Relaxed structures: P42/mnm TiO2(110) on Fm-3m Li2Te(110)

3 cells of TiO2(110) on 2 of Li2Te(110), with [1-10] along [001]; the film is strained by +3.4% and −0.1% in the plane and −0.9% along its normal. The learned potential PET-MAD placed the film on the substrate, for up to three pairs of terminations. DFT then relaxed up to 6 Å on each side of the interface, with the rest of the substrate held and the rest of the film rigid, and the same atoms of each slab alone.

The interface (32 Li, 72 O, 16 Te and 36 Ti atoms), relaxed in r2SCAN+rVV10:
156
Lattice="0 6.484 0 -9.1698 0 0 0 0 50.4" pbc="T T F"
Te -6.869 3.242 7.216
Te -2.284 3.242 7.216
Li -9.161 1.809 7.388
Li -4.576 1.809 7.388
Li -9.163 4.674 7.39
Li -4.578 4.674 7.39
Te -9.167 0 9.477
Te -4.582 0 9.477
Li -6.876 1.647 9.494
Li -2.291 1.647 9.494
Li -6.877 4.837 9.489
Li -2.292 4.837 9.489
Li -4.585 1.621 11.784
Li 0 1.621 11.784
Te -6.877 3.242 11.784
Te -2.292 3.242 11.784
Li -4.585 4.863 11.784
Li 0 4.863 11.784
Te -4.585 0 14.077
Te 0 0 14.077
Li -6.877 1.621 14.077
Li -2.292 1.621 14.077
Li -6.877 4.863 14.077
Li -2.292 4.863 14.077
Li -4.585 1.621 16.369
Li 0 1.621 16.369
Te -6.877 3.242 16.369
Te -2.292 3.242 16.369
Li -4.585 4.863 16.369
Li 0 4.863 16.369
Te -4.585 0 18.662
Te 0 0 18.662
Li -6.877 1.621 18.662
Li -2.292 1.621 18.662
Li -6.877 4.863 18.662
Li -2.292 4.863 18.662
Li -4.606 1.641 20.916
Li -9.145 1.697 20.89
Te -2.29 3.241 20.932
Li -9.145 4.787 20.89
Li -4.607 4.845 20.916
Te -6.868 3.242 20.976
Te -4.577 0.004 23.13
Te -9.093 6.483 23.058
Li -2.415 4.675 23.337
Li -2.396 1.815 23.358
Li -6.721 1.8 23.505
Li -6.714 4.685 23.497
O -5.882 3.24 24.675
O -2.776 3.254 24.67
O -8.908 3.251 24.771
Ti -9.005 0.062 25.751
O -7.334 1.244 25.756
O -1.325 1.249 25.843
Ti -4.443 3.232 25.805
O -7.319 5.244 25.759
Ti -7.511 3.261 25.941
Ti -1.317 3.279 25.866
O -1.317 5.26 25.85
O -4.3 1.282 26.014
O -4.307 5.214 26.018
Ti -5.88 6.472 26.078
Ti -2.879 6.48 26.177
O -8.893 3.249 27.249
O -5.837 3.249 27.219
O -2.728 3.256 27.236
O -8.888 0.03 27.872
O -5.873 0.009 27.896
O -2.761 0.009 27.95
Ti -7.42 0.096 29.118
Ti -5.903 3.306 29.113
Ti -2.861 3.293 29.091
Ti -1.177 0.101 29.173
O -7.347 1.969 29.17
O -4.302 1.968 29.163
O -1.237 1.975 29.182
Ti -8.972 3.356 29.175
O -7.372 4.527 29.165
O -4.317 4.535 29.158
O -1.246 4.537 29.178
Ti -4.313 0.062 29.33
O -8.888 0.013 30.414
O -5.831 0.013 30.414
O -2.775 0.013 30.414
O -8.888 3.255 31.122
O -5.832 3.255 31.122
O -2.775 3.255 31.122
Ti -8.888 0.013 32.375
Ti -5.832 0.013 32.375
Ti -2.775 0.013 32.375
O -7.36 1.278 32.375
O -4.303 1.278 32.375
O -1.247 1.278 32.375
Ti -7.36 3.255 32.375
Ti -4.303 3.255 32.375
Ti -1.246 3.255 32.375
O -7.36 5.232 32.375
O -4.303 5.232 32.375
O -1.247 5.232 32.375
O -8.888 3.255 33.628
O -5.831 3.255 33.628
O -2.775 3.255 33.628
O -8.888 0.013 34.335
O -5.832 0.013 34.335
O -2.775 0.013 34.335
Ti -7.36 0.013 35.589
Ti -4.303 0.013 35.589
Ti -1.246 0.013 35.589
O -7.36 1.99 35.589
O -4.303 1.99 35.589
O -1.247 1.99 35.589
Ti -8.888 3.255 35.589
Ti -5.832 3.255 35.589
Ti -2.775 3.255 35.589
O -7.36 4.52 35.589
O -4.303 4.52 35.589
O -1.247 4.52 35.589
O -8.888 0.013 36.842
O -5.831 0.013 36.842
O -2.775 0.013 36.842
O -8.888 3.255 37.549
O -5.832 3.255 37.549
O -2.775 3.255 37.549
Ti -7.357 3.256 38.695
Ti -4.3 3.256 38.695
Ti -1.244 3.256 38.695
O -7.361 1.313 38.815
O -4.304 1.313 38.815
O -1.248 1.313 38.815
O -7.362 5.195 38.814
O -4.305 5.195 38.814
O -1.249 5.195 38.814
Ti -8.861 0.014 38.912
Ti -5.804 0.014 38.912
Ti -2.747 0.014 38.912
O -8.887 3.254 40.052
O -5.83 3.254 40.052
O -2.774 3.254 40.052
O -8.893 0.013 40.745
O -5.836 0.013 40.745
O -2.78 0.013 40.745
Ti -8.877 3.256 41.835
Ti -5.82 3.256 41.835
Ti -2.764 3.256 41.835
O -7.355 2.039 42.144
O -4.298 2.039 42.144
O -1.242 2.039 42.144
O -7.353 4.464 42.138
O -4.297 4.464 42.138
O -1.24 4.464 42.138
Ti -7.331 0.017 42.228
Ti -4.275 0.017 42.228
Ti -1.218 0.017 42.228
O -8.876 0.009 43.247
O -5.819 0.009 43.247
O -2.762 0.009 43.247

The strained slab of P42/mnm TiO2(110) alone (72 O and 36 Ti atoms), relaxed in r2SCAN+rVV10:
108
Lattice="0 6.484 0 -9.1698 0 0 0 0 32" pbc="T T F"
O -8.925 3.247 6.741
O -5.868 3.246 6.741
O -2.812 3.247 6.741
O -7.381 1.214 7.833
O -4.325 1.215 7.833
O -1.268 1.215 7.833
Ti -7.445 3.24 7.76
Ti -4.388 3.242 7.76
Ti -1.332 3.243 7.76
O -7.381 5.273 7.846
O -4.325 5.273 7.846
O -1.268 5.273 7.846
Ti -8.895 0.002 8.138
Ti -5.838 0 8.138
Ti -2.781 0.004 8.138
O -8.861 3.245 9.249
O -5.805 3.244 9.249
O -2.749 3.244 9.249
O -8.886 0.018 9.926
O -5.83 0.018 9.926
O -2.773 0.018 9.926
Ti -8.889 3.36 11.079
Ti -5.832 3.361 11.079
Ti -2.776 3.361 11.079
O -7.348 1.958 11.189
O -4.291 1.958 11.189
O -1.234 1.959 11.189
O -7.351 4.544 11.171
O -4.295 4.544 11.171
O -1.238 4.544 11.171
Ti -7.349 0.129 11.281
Ti -4.292 0.129 11.28
Ti -1.236 0.129 11.281
O -8.879 0.01 12.432
O -5.822 0.01 12.432
O -2.765 0.01 12.432
O -8.879 3.252 13.139
O -5.822 3.252 13.139
O -2.766 3.252 13.139
Ti -8.879 0.011 14.392
Ti -5.822 0.011 14.392
Ti -2.766 0.011 14.392
O -7.351 1.275 14.392
O -4.294 1.275 14.392
O -1.237 1.275 14.392
Ti -7.35 3.252 14.392
Ti -4.294 3.252 14.392
Ti -1.237 3.252 14.392
O -7.351 5.229 14.392
O -4.294 5.229 14.392
O -1.237 5.229 14.392
O -8.879 3.252 15.646
O -5.822 3.252 15.646
O -2.765 3.252 15.646
O -8.879 0.01 16.352
O -5.822 0.01 16.352
O -2.766 0.01 16.352
Ti -7.35 0.01 17.606
Ti -4.294 0.01 17.606
Ti -1.237 0.01 17.606
O -7.351 1.987 17.606
O -4.294 1.987 17.606
O -1.237 1.987 17.606
Ti -8.879 3.253 17.606
Ti -5.822 3.253 17.606
Ti -2.766 3.253 17.606
O -7.351 4.517 17.606
O -4.294 4.517 17.606
O -1.237 4.517 17.606
O -8.879 0.01 18.859
O -5.822 0.01 18.859
O -2.765 0.01 18.859
O -8.879 3.252 19.566
O -5.822 3.252 19.566
O -2.766 3.252 19.566
Ti -7.347 3.254 20.713
Ti -4.291 3.254 20.713
Ti -1.234 3.254 20.713
O -7.352 1.311 20.832
O -4.295 1.311 20.832
O -1.239 1.311 20.832
O -7.353 5.192 20.831
O -4.296 5.192 20.831
O -1.239 5.192 20.831
Ti -8.851 0.012 20.93
Ti -5.795 0.012 20.93
Ti -2.738 0.012 20.93
O -8.878 3.252 22.069
O -5.821 3.252 22.069
O -2.764 3.252 22.069
O -8.884 0.011 22.762
O -5.827 0.011 22.762
O -2.771 0.011 22.762
Ti -8.867 3.254 23.853
Ti -5.811 3.254 23.853
Ti -2.754 3.254 23.853
Ti -7.322 0.014 24.245
Ti -4.266 0.014 24.245
Ti -1.209 0.014 24.245
O -7.346 2.036 24.161
O -4.289 2.036 24.161
O -1.233 2.036 24.161
O -7.344 4.462 24.156
O -4.287 4.462 24.156
O -1.231 4.462 24.156
O -8.866 0.007 25.265
O -5.81 0.007 25.265
O -2.753 0.007 25.265
